Relaxed crystal structures

Ta3O2 (Aem2), relaxed in HSE06:
{"group": "Aem2", "cell": {"a": 6.847, "b": 15.5, "c": 5.346}, "sites": [["Ta", "4c", 0.0101, 0.25, 0], ["Ta", "4c", 0.3521, 0.25, 0.2767], ["Ta", "8d", 0.1145, 0.0934, 0.2586], ["Ta", "8d", 0.2922, 0.1518, 0.7393], ["O", "8d", 0.1652, 0.0383, 0.8886], ["O", "8d", 0.4076, 0.1179, 0.3626]]}

Ta3O8 (Pmc21), relaxed in HSE06:
{"group": "Pmc2_1", "cell": {"a": 3.838, "b": 9.073, "c": 16.94}, "sites": [["Ta", "2a", 0, 0.0516, 0], ["Ta", "2a", 0, 0.1996, 0.3121], ["Ta", "2a", 0, 0.2009, 0.6862], ["Ta", "2a", 0, 0.3114, 0.4991], ["Ta", "2a", 0, 0.3924, 0.1184], ["Ta", "2a", 0, 0.3938, 0.8795], ["O", "2a", 0, 0.0004, 0.7494], ["O", "2a", 0, 0.1247, 0.5732], ["O", "2a", 0, 0.1278, 0.425], ["O", "2a", 0, 0.1949, 0.0815], ["O", "2a", 0, 0.1957, 0.9165], ["O", "2a", 0, 0.3357, 0.2268], ["O", "2a", 0, 0.3378, 0.7714], ["O", "2a", 0, 0.3772, 0.6175], ["O", "2a", 0, 0.3795, 0.3801], ["O", "2a", 0, 0.4625, 0.9995], ["O", "2b", 0.5, 0.0477, 0.993], ["O", "2b", 0.5, 0.1646, 0.3056], ["O", "2b", 0.5, 0.1655, 0.6928], ["O", "2b", 0.5, 0.3103, 0.4988], ["O", "2b", 0.5, 0.4038, 0.8858], ["O", "2b", 0.5, 0.4107, 0.1159]]}

Ag2Ta4O11 (R-3c), relaxed in HSE06:
{"group": "R-3c", "cell": {"a": 6.211, "c": 36.98}, "sites": [["Ag", "12c", 0, 0, 0.1707], ["Ta", "6b", 0, 0, 0], ["Ta", "18e", 0.3637, 0, 0.25], ["O", "12c", 0, 0, 0.0931], ["O", "18e", 0.7517, 0, 0.25], ["O", "36f", 0.0346, 0.2753, 0.5312]]}

AgTaO3 (Cmcm), relaxed in HSE06:
{"group": "Cmcm", "cell": {"a": 7.835, "b": 7.881, "c": 7.882}, "sites": [["Ag", "4c", 0, 0.0026, 0.25], ["Ag", "4c", 0, 0.5041, 0.25], ["Ta", "8d", 0.25, 0.25, 0], ["O", "8e", 0.2188, 0, 0], ["O", "8f", 0, 0.28, 0.03], ["O", "8g", 0.2199, 0.7457, 0.25]]}

AgO (P21/c), relaxed in HSE06:
{"group": "P2_1/c", "cell": {"a": 5.932, "b": 3.587, "c": 5.517, "beta": 107.57}, "sites": [["Ag", "2a", 0, 0, 0], ["Ag", "2d", 0.5, 0, 0.5], ["O", "4e", 0.3051, 0.3034, 0.2098]]}

Ag4O3 (I41/amd), relaxed in HSE06:
{"group": "I4_1/amd", "origin": 2, "cell": {"a": 6.468, "c": 10.867}, "sites": [["Ag", "8c", 0, 0, 0], ["Ag", "8d", 0, 0, 0.5], ["O", "4a", 0, 0.75, 0.125], ["O", "8e", 0, 0.25, 0.1304]]}
